Relaxed structures from a DFT study of a regular C-C bond near the interface of SiO2 on the polar faces of 4H-SiC (model 4)

They can include metastable forms and reference structures, such as a clean host or a free molecule. Learned potentials proposed many of the starting structures, and made any amorphous part.

A periodic cell (C184H16O124Si236, charge -1, net moment 1 μB), relaxed in HSE06:
560
Lattice="10.6704 11.089 0 -11.524 11.089 0 -0.2095 -0.4619 25.8273" pbc="T T T"
C -0.883 9.212 0.565
C -1.309 20.299 0.567
C 0.761 3.329 0.73
C -2.214 4.122 0.661
C -3.923 9.96 0.687
C 7.175 9.959 0.679
C -9.879 11.48 0.734
C 1.217 11.482 0.731
C -1.788 12.212 0.734
C 9.311 12.211 0.735
C -4.818 13.006 0.7
C 6.283 13.006 0.703
C 0.333 14.419 0.727
C -2.643 15.212 0.66
C 2.945 5.532 0.798
C -0.041 6.281 0.778
C -3.051 7.03 0.808
C -6.027 7.736 0.846
C 5.07 7.734 0.845
C -8.912 8.562 0.779
C 2.185 8.562 0.777
C -6.917 10.664 0.765
C 4.18 10.664 0.761
C 3.342 13.663 0.847
C -5.604 15.802 0.823
C 5.496 15.802 0.821
C 2.518 16.622 0.796
C -0.469 17.37 0.781
C -3.478 18.118 0.809
C -7.756 13.662 0.85
Si 1.682 6.79 1.326
Si -1.327 7.52 1.326
Si 0.804 9.744 1.326
Si -2.179 10.457 1.269
Si 8.918 10.456 1.267
Si -5.208 11.239 1.273
Si 5.891 11.238 1.269
Si -3.077 13.462 1.311
Si 8.023 13.461 1.313
Si 1.254 17.879 1.326
Si -1.755 18.609 1.329
Si 0.378 20.833 1.33
Si 0.35 1.607 1.365
Si 2.478 3.816 1.376
Si -0.504 4.57 1.358
Si -3.471 5.304 1.392
Si 4.645 6.003 1.382
Si -4.327 8.239 1.401
Si 6.771 8.239 1.398
Si -8.176 11.929 1.399
Si 2.922 11.929 1.394
Si -0.079 12.697 1.361
Si 2.051 14.906 1.373
Si -0.933 15.66 1.357
Si -3.9 16.393 1.393
Si 4.218 17.093 1.379
Si -7.256 8.97 1.537
Si 3.841 8.969 1.535
Si -6.08 14.145 1.537
Si 5.018 14.145 1.534
C 0.365 1.598 3.249
C -0.493 4.558 3.248
C 1.664 6.791 3.234
C -1.331 7.525 3.229
C 0.796 9.725 3.225
C -2.185 10.461 3.19
C 8.912 10.46 3.189
C -5.172 11.217 3.207
C 5.926 11.216 3.204
C -0.063 12.688 3.246
C -3.054 13.439 3.222
C 8.045 13.438 3.222
C -0.922 15.647 3.248
C 1.237 17.881 3.235
C -1.759 18.614 3.232
C 0.369 20.814 3.23
C 2.491 3.812 3.27
C -3.472 5.293 3.276
C 4.658 6.016 3.279
C -4.32 8.257 3.279
C 6.778 8.257 3.278
C -8.168 11.935 3.283
C 2.929 11.934 3.279
C 2.064 14.902 3.268
C -3.899 16.383 3.278
C 4.231 17.105 3.277
C -7.286 8.986 3.367
C 3.812 8.985 3.364
C -6.046 14.148 3.367
C 5.052 14.148 3.364
Si -1.774 12.193 3.849
Si 0.784 3.324 3.883
Si -2.192 4.061 3.884
Si 2.934 5.541 3.879
Si -0.051 6.291 3.859
Si -3.033 7.024 3.884
Si -6.01 7.741 3.927
Si 5.088 7.741 3.927
Si 2.077 8.499 3.895
Si -0.912 9.239 3.859
Si -3.892 9.986 3.859
Si 7.205 9.985 3.859
Si -6.865 10.727 3.91
Si 4.233 10.726 3.905
Si -9.881 11.451 3.882
Si 1.216 11.451 3.876
Si 9.324 12.191 3.85
Si -4.743 12.921 3.9
Si 6.356 12.92 3.895
Si -7.764 13.662 3.927
Si 3.334 13.661 3.921
Si 0.356 14.414 3.88
Si -2.62 15.15 3.886
Si -5.598 15.886 3.928
Si 5.501 15.886 3.922
Si 2.507 16.631 3.876
Si -0.479 17.381 3.86
Si -3.461 18.113 3.887
Si 1.65 19.588 3.899
Si -1.339 20.328 3.863
C -0.056 6.283 5.746
C -0.912 9.243 5.747
C -1.771 12.192 5.745
C 9.327 12.189 5.746
C -0.483 17.373 5.749
C 0.787 3.319 5.762
C -2.19 4.055 5.765
C 2.933 5.542 5.76
C -3.039 7.018 5.766
C -6.02 7.753 5.794
C 5.079 7.753 5.794
C 2.073 8.503 5.77
C -3.893 9.984 5.753
C 7.204 9.984 5.754
C -6.87 10.725 5.787
C 4.228 10.723 5.781
C -9.876 11.454 5.765
C 1.221 11.454 5.759
C -4.742 12.925 5.784
C 6.357 12.924 5.779
C -7.747 13.666 5.795
C 3.351 13.665 5.789
C 0.36 14.41 5.76
C -2.617 15.143 5.77
C -5.596 15.886 5.797
C 5.502 15.887 5.791
C 2.505 16.632 5.758
C -3.467 18.108 5.771
C 1.647 19.591 5.775
C -1.339 20.332 5.752
Si 2.069 2.094 6.409
Si -0.915 2.821 6.402
Si 1.221 5.046 6.383
Si -1.76 5.781 6.39
Si -4.745 6.522 6.414
Si 3.361 7.266 6.398
Si 0.366 8.007 6.391
Si -2.617 8.748 6.388
Si -5.593 9.487 6.413
Si 5.504 9.485 6.413
Si -8.586 10.23 6.403
Si 2.512 10.229 6.395
Si -0.488 10.966 6.386
Si 10.61 10.967 6.394
Si -3.466 11.697 6.411
Si 7.633 11.696 6.411
Si -6.452 12.442 6.43
Si 4.648 12.439 6.418
Si 1.641 13.183 6.398
Si -1.341 13.911 6.403
Si -4.317 14.65 6.422
Si 6.782 14.65 6.414
Si -7.312 15.394 6.406
Si 3.786 15.396 6.395
Si 0.795 16.136 6.38
Si -2.189 16.87 6.393
Si -5.174 17.61 6.421
Si 2.933 18.355 6.399
Si -0.061 19.098 6.394
Si -3.044 19.838 6.393
C -0.054 -0.115 8.284
C 2.075 2.103 8.288
C -0.917 2.819 8.295
C -3.888 3.561 8.305
C 1.222 5.044 8.26
C -1.765 5.778 8.276
C -4.757 6.52 8.292
C 6.338 6.519 8.301
C -7.737 7.264 8.281
C 3.36 7.267 8.275
C 0.367 8.008 8.279
C -2.618 8.745 8.277
C 8.477 8.746 8.284
C -5.592 9.485 8.307
C 5.503 9.485 8.308
C -8.582 10.23 8.289
C 2.514 10.233 8.279
C -0.482 10.973 8.274
C -3.465 11.696 8.304
C 7.63 11.696 8.305
C -6.45 12.438 8.32
C 4.65 12.435 8.307
C 1.647 13.194 8.278
C -1.338 13.909 8.303
C -4.314 14.649 8.314
C -7.307 15.389 8.28
C 3.791 15.391 8.269
C 0.796 16.135 8.261
C -2.193 16.867 8.281
C -0.061 19.098 8.283
Si -1.341 1.097 8.946
Si 0.786 3.332 8.92
Si -2.179 4.058 8.937
Si -5.179 4.789 8.909
Si 2.933 5.531 8.886
Si -0.054 6.268 8.889
Si -3.05 7.012 8.891
Si -6.033 7.76 8.919
Si 5.059 7.76 8.926
Si -9.013 8.502 8.899
Si 2.085 8.503 8.892
Si -0.913 9.251 8.893
Si -3.883 9.975 8.938
Si 7.21 9.978 8.942
Si -6.877 10.709 8.947
Si 4.217 10.709 8.939
Si -9.862 11.473 8.906
Si 1.232 11.471 8.889
Si -1.766 12.183 8.94
Si 6.356 12.929 8.943
Si -7.741 13.675 8.93
Si 3.362 13.671 8.894
Si 0.366 14.424 8.916
Si -2.607 15.147 8.941
Si -5.609 15.875 8.925
Si 2.508 16.616 8.879
Si -0.483 17.36 8.887
Si -3.481 18.102 8.898
Si -1.34 20.343 8.902
Si -4.742 12.926 8.951
C 2.936 5.526 10.733
C 2.511 16.601 10.741
C -1.347 1.091 10.848
C 0.773 3.338 10.79
C -2.18 4.065 10.834
C -5.189 4.782 10.786
C -0.052 6.27 10.755
C -3.059 7.01 10.754
C -6.036 7.758 10.808
C 5.056 7.762 10.815
C -9.013 8.496 10.771
C 2.084 8.507 10.76
C -0.907 9.259 10.766
C -3.878 9.973 10.834
C 7.213 9.978 10.839
C -6.873 10.698 10.845
C 4.217 10.704 10.841
C -9.85 11.484 10.773
C 1.24 11.488 10.754
C -1.768 12.178 10.842
C -4.735 12.924 10.841
C 6.356 12.931 10.835
C -7.744 13.678 10.801
C 3.367 13.666 10.76
C 0.366 14.433 10.809
C -2.599 15.152 10.842
C -5.614 15.865 10.805
C -0.478 17.359 10.755
C -3.486 18.099 10.763
C -1.333 20.348 10.777
Si -1.333 7.514 11.321
Si 1.24 17.839 11.347
Si -1.762 18.604 11.325
Si 0.375 1.619 11.415
Si -3.489 5.285 11.409
Si -6.472 6.022 11.387
Si 4.613 6.018 11.398
Si 1.667 6.76 11.351
Si -4.317 8.247 11.425
Si 6.773 8.249 11.43
Si -10.279 9.764 11.367
Si 0.815 9.762 11.352
Si 2.945 11.97 11.426
Si -0.053 12.698 11.406
Si 5.045 14.146 11.438
Si 2.098 14.876 11.408
Si -3.917 16.372 11.422
Si -2.609 2.348 11.489
Si 2.477 3.824 11.465
Si -0.473 4.585 11.506
Si -7.33 8.968 11.479
Si 3.759 8.975 11.483
Si -2.175 10.443 11.514
Si 8.917 10.448 11.52
Si -5.159 11.197 11.483
Si 5.929 11.207 11.477
Si -8.137 11.973 11.451
Si -3.03 13.429 11.492
Si -6.055 14.131 11.462
Si -0.896 15.675 11.495
C -1.359 7.534 13.132
C -1.77 18.603 13.139
C 2.364 3.915 13.247
C 1.673 6.798 13.179
C -10.229 9.826 13.209
C 0.845 9.842 13.189
C 1.273 17.783 13.183
C 0.36 1.635 13.267
C -3.555 5.277 13.288
C -6.498 6.014 13.254
C 4.582 6.019 13.261
C -4.314 8.233 13.312
C 6.779 8.24 13.318
C 2.99 12.131 13.34
C -0.056 12.711 13.26
C 2.217 14.751 13.307
C -3.963 16.353 13.301
C -2.633 2.362 13.409
C -7.346 8.926 13.442
C -5.141 11.18 13.381
C 5.93 11.208 13.374
C -8.027 12.036 13.366
C -3.006 13.435 13.41
C -6.114 14.02 13.377
C 4.883 14.094 13.353
C -0.528 4.647 13.498
C 3.735 8.984 13.453
C -2.162 10.415 13.535
C 8.926 10.413 13.538
C -0.866 15.706 13.494
Si 2.862 5.509 13.844
Si -2.996 7.009 13.806
C 3.358 13.664 13.765
Si -3.424 18.096 13.812
Si 0.813 3.361 13.94
Si -5.289 4.767 13.88
Si -0.007 6.509 13.913
Si -6.002 7.683 13.912
Si 5.082 7.694 13.918
Si 1.887 8.472 13.922
Si -0.744 9.121 13.921
Si 1.259 11.529 13.855
Si -9.812 11.556 13.871
C -7.349 13.291 13.934
Si -5.739 15.828 13.892
Si 2.506 16.547 13.859
Si -0.421 17.573 13.921
Si 1.485 19.515 13.912
Si -1.16 20.202 13.927
Si -1.301 1.111 13.989
Si -2.261 4.129 14.012
Si -6.868 10.679 13.968
Si 4.197 10.757 13.96
Si -1.711 12.192 13.991
Si -4.717 12.914 14.009
Si 6.31 12.946 13.996
Si 0.441 14.381 13.952
Si -2.651 15.2 14.013
Si -3.937 9.918 14.057
Si 7.141 9.932 14.055
H 3.339 13.678 14.856
H -7.613 13.541 14.953
C 0.369 8.049 15.14
C -0.034 19.101 15.132
O -2.663 6.969 15.418
O -3.078 18.064 15.422
O -5.457 4.889 15.511
O 2.793 5.538 15.491
O -5.732 7.49 15.532
O 5.371 7.492 15.533
O -9.993 11.609 15.516
O 1.106 11.557 15.506
O -5.892 15.969 15.521
O 2.378 16.515 15.493
O -1.038 1.189 15.622
O 0.804 3.078 15.596
O -2.526 4.345 15.642
O -6.83 10.564 15.609
O 4.249 10.679 15.605
O -1.439 12.282 15.624
O -4.527 12.976 15.64
O 6.487 13 15.629
O 0.461 14.117 15.597
O -2.899 15.439 15.639
O -4.301 9.828 15.691
O 6.754 9.855 15.682
Si 0.461 1.585 16.15
H 0.349 8.107 16.221
Si 0.064 12.631 16.161
H -0.03 19.162 16.213
Si -2.652 5.74 16.476
Si -5.497 6.194 16.487
Si 5.596 6.193 16.487
Si -3.07 16.833 16.476
Si -5.624 10.158 16.609
Si 5.44 10.207 16.602
Si 2.893 5.507 17.086
Si 2.463 16.573 17.098
Si -4.787 12.898 17.224
Si 6.288 12.925 17.224
O -4.066 6.02 17.279
O -4.487 17.101 17.269
O -1.328 5.74 17.393
O -1.754 16.839 17.407
O -6.803 6.255 17.452
O 4.303 6.268 17.468
O 1.012 17.173 17.525
O 1.44 6.084 17.555
O -5.272 11.41 17.555
O 5.822 11.434 17.571
O -5.989 13.913 17.561
O 5.084 13.937 17.571
O 0.546 1.483 17.744
O 4.845 9.199 17.75
O 3.217 4.103 17.837
O -6.198 9.165 17.784
O 0.156 12.548 17.752
O 2.765 15.19 17.888
Si -0.036 6.205 18.223
O -3.514 13.073 18.227
O 7.572 13.111 18.209
Si -0.454 17.302 18.223
O -0.364 7.762 18.562
Si -7.047 14.515 18.609
Si 4.037 14.515 18.643
O -0.764 18.861 18.556
O -0.596 10.386 19.122
O -1.018 21.478 19.119
Si 0.235 0.885 19.201
Si -0.181 11.965 19.212
Si -6.52 9.628 19.315
Si 4.569 9.606 19.305
O -7.598 10.83 19.444
O 3.511 10.819 19.486
O -7.778 13.389 19.465
O 3.323 13.372 19.486
O 0.018 5.252 19.555
Si -0.031 8.951 19.6
O -6.118 15.392 19.637
O -0.382 16.348 19.551
Si -0.446 20.049 19.603
O 1.569 8.996 19.746
O 4.964 15.397 19.664
O -0.999 1.758 19.807
O -9.518 9.014 19.761
O -1.402 12.86 19.803
Si -3.022 13.044 19.781
Si 8.055 13.047 19.768
O -5.166 10.033 20.042
O 5.952 9.952 20.009
O -9.94 12.043 20.098
O 1.162 12.026 20.117
O 2.233 6.457 20.244
O -7.076 8.38 20.198
O 4.008 8.35 20.17
Si -8.321 12.074 20.171
Si 2.779 12.061 20.199
O 1.823 17.567 20.24
O -3.187 3.366 20.381
O -3.601 14.456 20.375
Si -8.573 8.031 20.626
Si 2.512 8.012 20.613
O 7.492 11.843 20.714
Si 1.052 5.459 20.759
O -3.55 11.847 20.755
Si -5.081 14.982 20.824
Si 6.009 14.982 20.843
Si 0.651 16.559 20.756
O -2.873 9.263 20.948
O 8.254 9.289 20.956
O -0.541 8.504 21.072
Si 7.048 10.337 21.086
Si -4.041 10.351 21.108
O -0.957 19.584 21.069
O 1.758 4.156 21.415
O 1.365 15.257 21.408
O -5.72 13.706 21.578
O 5.369 13.707 21.596
O -2.52 6.754 21.744
O -7.876 12.193 21.739
O -2.947 17.851 21.737
Si -1.95 8.266 21.802
O 3.216 12.191 21.767
O -4.968 16.239 21.837
Si -2.366 19.359 21.803
O -4.547 5.149 21.854
O 0.366 6.192 22.03
O -0.042 17.28 22.03
O -8.957 8.214 22.206
O 2.133 8.21 22.192
Si -6.954 13.275 22.501
Si 4.141 13.272 22.523
O -4.547 10.074 22.628
O 6.534 10.065 22.606
Si -4.041 17.196 22.74
Si -3.614 6.106 22.751
Si 2.423 4.372 22.895
O -7.743 14.627 22.913
O 3.351 14.619 22.946
Si 2.002 15.466 22.901
Si 1.371 7.029 23.016
Si 0.954 18.118 23.025
O 2.581 5.95 23.296
O 2.168 17.043 23.305
O -4.468 7.377 23.379
O 6.628 7.376 23.371
O -1.9 8.576 23.406
O -2.32 19.66 23.408
Si 6.237 8.941 23.741
Si -4.855 8.943 23.75
O -2.879 5.171 23.896
O -6.33 12.671 23.879
O 4.775 12.662 23.892
O -3.308 16.26 23.888
O -6.459 9.035 23.978
O 4.634 9.031 23.974
O 0.971 1.423 24.137
O -0.974 3.273 24.115
O 1.49 3.902 24.1
O -0.019 10.067 24.096
O 0.555 12.52 24.135
O -3.876 13.641 24.074
O 7.23 13.638 24.075
O -1.409 14.353 24.114
O 1.042 15.007 24.089
O -0.437 21.146 24.098
O 0.334 7.478 24.175
O -8.554 10.748 24.172
O 2.54 10.743 24.17
O -0.091 18.558 24.18
Si -0.721 8.685 24.523
Si -1.143 19.768 24.527
Si -2.448 3.737 24.596
Si -2.881 14.826 24.593
Si 0.469 2.845 24.712
Si -10.052 11.094 24.708
Si 1.044 11.097 24.705
Si 0.039 13.938 24.709
Si -7.633 9.627 24.905
Si 3.462 9.624 24.903
Si -5.264 13.376 24.875
Si 5.843 13.374 24.88
O -4.064 9.442 25.075
O 7.029 9.444 25.065
O -8.646 8.337 25.236
O 2.451 8.333 25.235
O -5.785 14.93 25.249
O 5.32 14.929 25.248
H 2.768 5.078 25.535
H -0.25 5.807 25.512
H -3.301 6.563 25.545
H -1.988 11.763 25.463
H 9.112 11.764 25.464
H 2.339 16.169 25.534
H -0.679 16.897 25.514
H -3.725 17.649 25.546
H -6.298 7.285 25.582
H 4.799 7.282 25.581
H -7.896 13.208 25.585
H 3.201 13.211 25.583
